Relaxed structures: I-42d CdSiAs2(101) on Fm-3m GeTe(100)

2 cells of CdSiAs2(101) on 4 of GeTe(100), with [010] along [001]; the film is strained by +0.8% and −4.2% in the plane and +1.1% along its normal. The learned potential PET-MAD placed the film on the substrate, for up to three pairs of terminations. DFT then relaxed up to 6 Å on each side of the interface, with the rest of the substrate held and the rest of the film rigid, and the same atoms of each slab alone.

The interface (40 As, 20 Cd, 32 Ge, 20 Si and 32 Te atoms), relaxed in r2SCAN+rVV10:
144
Lattice="4.2036 4.2036 0 -8.4071 8.4071 0 0 0 64" pbc="T T F"
Te 0.001 4.084 7.229
Te -4.203 8.287 7.229
Te 0.001 8.287 7.229
Te -4.203 12.491 7.229
Ge -2.101 2.268 7.401
Ge 2.103 2.268 7.401
Ge -6.304 6.472 7.401
Ge -2.101 6.472 7.401
Ge -0.004 0.091 10.063
Ge -4.208 4.295 10.063
Ge -0.004 4.295 10.063
Ge -4.208 8.499 10.063
Te -2.101 6.205 10.183
Te 2.103 6.205 10.183
Te -6.305 10.408 10.183
Te -2.101 10.408 10.183
Te 0 0 13.206
Ge -2.102 2.102 13.206
Ge 2.102 2.102 13.206
Te -4.204 4.204 13.206
Te 0 4.204 13.206
Ge -6.305 6.305 13.206
Ge -2.102 6.305 13.206
Te -4.204 8.407 13.206
Ge 0 0 16.178
Te -2.102 2.102 16.178
Te 2.102 2.102 16.178
Ge -4.204 4.204 16.178
Ge 0 4.204 16.178
Te -6.305 6.305 16.178
Te -2.102 6.305 16.178
Ge -4.204 8.407 16.178
Te 0 0 19.15
Ge -2.102 2.102 19.15
Ge 2.102 2.102 19.15
Te -4.204 4.204 19.15
Te 0 4.204 19.15
Ge -6.305 6.305 19.15
Ge -2.102 6.305 19.15
Te -4.204 8.407 19.15
Ge 0 0 22.123
Te -2.102 2.102 22.123
Te 2.102 2.102 22.123
Ge -4.204 4.204 22.123
Ge 0 4.204 22.123
Te -6.305 6.305 22.123
Te -2.102 6.305 22.123
Ge -4.204 8.407 22.123
Te -0.021 4.224 24.989
Ge -1.923 2.147 25.145
Te 4.13 4.187 25.218
Ge -6.153 6.295 25.239
Ge -1.916 6.272 25.199
Te -4.254 8.405 25.181
Te -0.032 8.432 25.174
Ge -6.203 10.485 25.265
Te -2.112 2.261 27.994
Ge -3.944 4.303 27.96
Te -2.093 6.334 28.032
Ge -8.096 8.316 27.974
Ge -4.005 8.345 27.955
Te 2.009 2.009 28.098
Ge 0.048 4.03 28.069
Te -2.157 10.472 28.164
Cd 2.982 4.553 30.308
As 0.421 4.49 30.537
Cd 0.07 6.932 31.349
As -2.457 7.47 31.74
As 0.499 1.028 32.104
Si -0.091 3.281 32.434
As -4.63 10.189 32.741
Si -2.477 9.486 32.871
As -2.355 3.776 32.95
Si -2.748 5.991 33.589
Si 3.559 3.923 33.695
As -5.034 6.274 34.097
As 1.259 4.139 34.155
Cd -5.385 8.784 34.895
Cd 0.905 6.595 34.986
As -1.652 6.605 35.591
As -7.906 8.698 35.654
Cd 0.434 2.868 36.265
Cd -1.668 9.173 36.265
As -2.018 3.134 37.154
As -4.119 9.439 37.154
Si -2.174 5.424 37.579
Si -4.275 11.729 37.579
As 1.94 3.713 38.25
As -4.366 5.815 38.25
Si 1.542 5.91 38.91
Si -4.763 8.011 38.91
As -0.745 6.067 39.335
As -7.05 8.169 39.335
Cd 1.085 2.208 40.233
Cd -1.017 8.513 40.233
As -1.465 2.222 40.87
As -3.566 8.527 40.87
Cd -1.466 4.768 41.514
Cd -3.568 11.073 41.514
As 2.388 2.932 42.402
As -3.918 5.034 42.402
Si 2.232 5.222 42.828
Si -4.074 7.324 42.828
As 0.04 5.613 43.499
As -6.266 7.715 43.499
Si -0.358 7.81 44.159
Si -6.663 9.911 44.159
As -0.543 1.662 44.584
As -2.645 7.967 44.584
Cd -0.815 4.108 45.481
Cd -2.917 10.413 45.481
As -3.365 4.122 46.118
As -5.466 10.428 46.118
Cd 2.939 4.566 46.763
Cd -3.366 6.668 46.763
As 0.487 4.832 47.651
As -5.818 6.934 47.651
Si 0.332 7.122 48.077
Si -5.974 9.224 48.077
As 0.241 1.208 48.748
As -1.86 7.513 48.748
Si -0.156 3.404 49.408
Si -2.258 9.71 49.408
As -2.443 3.562 49.833
As -4.545 9.867 49.833
Cd 3.59 3.906 50.73
Cd -2.715 6.008 50.73
As 1.032 3.973 51.327
As -5.285 6.031 51.387
Cd -5.348 8.593 51.98
Cd 1.119 6.49 52.086
As -1.401 6.806 52.863
As -7.786 8.928 52.884
Si 0.488 2.845 53.297
Si -1.695 9.087 53.378
As -3.912 9.528 53.989
Si -2.392 5.188 54.137
As -1.666 3.047 54.227
Si -4.291 11.773 54.704
As 1.807 3.871 54.994
As -4.437 5.229 55.204
Cd -5.119 7.732 55.502
Cd 1.268 1.774 56.289
As -7.434 7.752 56.792

The strained slab of I-42d CdSiAs2(101) alone (40 As, 20 Cd and 20 Si atoms), relaxed in r2SCAN+rVV10:
80
Lattice="4.2036 4.2036 0 -8.4071 8.4071 0 0 0 40.32" pbc="T T F"
As 0.08 4.408 6.847
Cd 2.512 4.714 7.352
Cd 0.06 6.717 8.14
As -2.438 7.429 8.472
As 0.397 1.068 8.666
Si -0.108 3.381 8.958
As -4.632 10.202 9.433
As -2.361 3.746 9.635
Si -2.498 9.443 9.594
Si -2.784 5.95 10.284
Si 3.562 3.954 10.354
As 1.24 4.1 10.776
As -5.062 6.278 10.783
Cd -5.399 8.792 11.57
Cd 0.911 6.541 11.665
As -1.656 6.583 12.264
As -7.916 8.699 12.324
Cd 0.425 2.855 12.932
Cd -1.676 9.16 12.932
As -2.026 3.12 13.821
As -4.128 9.426 13.821
Si -2.182 5.411 14.246
Si -4.284 11.716 14.246
As 1.931 3.7 14.917
As -4.374 5.802 14.917
Si 1.534 5.896 15.577
Si -4.771 7.998 15.577
As -0.753 6.054 16.003
As -7.059 8.156 16.003
Cd 1.077 2.194 16.9
Cd -1.025 8.5 16.9
As -1.473 2.209 17.537
As -3.575 8.514 17.537
Cd -1.475 4.755 18.181
Cd -3.576 11.06 18.181
As 2.379 2.919 19.07
As -3.926 5.021 19.07
Si 2.223 5.209 19.495
Si -4.082 7.311 19.495
As 0.031 5.6 20.166
As -6.274 7.702 20.166
Si -0.366 7.796 20.826
Si -6.672 9.898 20.826
As -0.552 1.649 21.252
As -2.654 7.954 21.252
Cd -0.824 4.095 22.149
Cd -2.925 10.4 22.149
As -3.373 4.109 22.786
As -5.475 10.414 22.786
Cd 2.93 4.553 23.43
Cd -3.375 6.655 23.43
As 0.479 4.819 24.319
As -5.826 6.921 24.319
Si 0.323 7.109 24.744
Si -5.982 9.211 24.744
As 0.233 1.195 25.415
As -1.869 7.5 25.415
Si -0.165 3.391 26.075
Si -2.266 9.697 26.075
As -2.452 3.549 26.5
As -4.554 9.854 26.5
Cd 3.582 3.893 27.398
Cd -2.724 5.995 27.398
As 1.023 3.96 27.994
As -5.293 6.018 28.054
Cd -5.356 8.579 28.647
Cd 1.111 6.476 28.753
As -1.409 6.793 29.53
As -7.794 8.914 29.552
Si 0.479 2.832 29.965
Si -1.704 9.074 30.045
As -3.92 9.515 30.657
Si -2.401 5.175 30.804
As -1.674 3.033 30.895
Si -4.3 11.76 31.371
As 1.798 3.858 31.661
As -4.446 5.216 31.871
Cd -5.128 7.719 32.169
Cd 1.26 1.761 32.957
As -7.442 7.739 33.459
